Relaxed structures: P-3m1 MgCl2(0001) on P42/nmc HfO2(101)

2 cells of MgCl2(0001) on 1 of HfO2(101), with [11-20] along [010]; the film is strained by +0.1% and −1.4% in the plane and +0.6% along its normal. The learned potential PET-MAD placed the film on the substrate, for up to three pairs of terminations. DFT then relaxed up to 6 Å on each side of the interface, with the rest of the substrate held and the rest of the film rigid, and the same atoms of each slab alone.

The interface (16 Cl, 14 Hf, 8 Mg and 28 O atoms), relaxed in r2SCAN+rVV10:
66
Lattice="3.5642 0 0 0 6.265 0 0 0 56" pbc="T T F"
O 1.766 5.683 6.943
O 0 2.238 7.147
Hf 1.776 1.302 7.778
Hf 0.012 4.524 7.874
O 1.786 3.644 8.459
O 3.558 0.114 8.703
O 1.778 1.509 9.845
O 0.002 4.261 10.108
Hf 0.001 0.277 10.748
Hf 1.781 3.38 10.704
O 1.782 5.679 11.331
O 0 2.149 11.598
O 1.782 3.565 12.788
O 0 0.022 13.072
Hf 0 2.3 13.663
Hf 1.782 5.433 13.663
O 1.782 1.446 14.254
O 0 4.168 14.538
O 1.782 5.593 15.719
O 0 2.05 16.003
Hf 1.782 1.196 16.594
Hf 0 4.328 16.594
O 1.782 3.474 17.185
O 0 6.196 17.469
O 1.782 1.356 18.65
O 0 4.077 18.934
Hf 0 0.091 19.525
Hf 1.782 3.223 19.525
O 1.782 5.502 20.116
O 0 1.959 20.4
O 1.785 3.372 21.592
O 3.563 6.119 21.862
Hf 1.78 5.249 22.443
Hf 3.559 2.141 22.484
O 1.778 1.26 23.086
O 0.005 4.021 23.332
O 1.789 5.403 24.487
O 3.559 1.897 24.727
Hf 1.77 1.011 25.312
Hf 0.001 4.221 25.396
O 1.781 3.278 26.019
O 0.013 6.11 26.217
Cl 1.792 1.043 28.708
Cl 0.009 4.127 28.747
Mg 1.791 3.102 30.127
Mg 0.01 6.236 30.064
Cl 0.009 2.038 31.486
Cl 1.791 5.204 31.466
Cl 1.778 3.115 34.589
Cl 3.561 6.248 34.589
Mg 3.561 2.071 35.963
Mg 1.778 5.203 35.963
Cl 1.778 1.027 37.337
Cl 3.561 4.159 37.337
Cl 1.778 3.115 40.467
Cl 3.561 6.248 40.467
Mg 3.561 2.071 41.841
Mg 1.778 5.203 41.841
Cl 1.778 1.027 43.214
Cl 3.561 4.159 43.214
Cl 1.773 3.099 46.289
Cl 3.555 6.231 46.289
Mg 3.554 2.053 47.662
Mg 1.772 5.185 47.662
Cl 1.772 1.005 49.044
Cl 3.554 4.137 49.044

The strained slab of P-3m1 MgCl2(0001) alone (16 Cl and 8 Mg atoms), relaxed in r2SCAN+rVV10:
24
Lattice="3.5642 0 0 0 6.265 0 0 0 33.6" pbc="T T F"
Cl 1.761 0.982 6.623
Cl 3.544 4.114 6.623
Mg 1.761 3.068 8.008
Mg 3.542 6.201 8.009
Cl 3.544 2.022 9.382
Cl 1.761 5.154 9.382
Cl 1.77 3.095 12.522
Cl 3.552 6.227 12.522
Mg 3.552 2.05 13.896
Mg 1.77 5.183 13.896
Cl 1.77 1.006 15.27
Cl 3.552 4.139 15.27
Cl 1.77 3.095 18.4
Cl 3.552 6.227 18.4
Mg 3.552 2.05 19.773
Mg 1.77 5.183 19.773
Cl 1.77 1.006 21.147
Cl 3.552 4.139 21.147
Cl 1.764 3.078 24.221
Cl 3.546 6.211 24.221
Mg 3.545 2.032 25.595
Mg 1.763 5.165 25.595
Cl 1.763 0.984 26.977
Cl 3.546 4.117 26.977
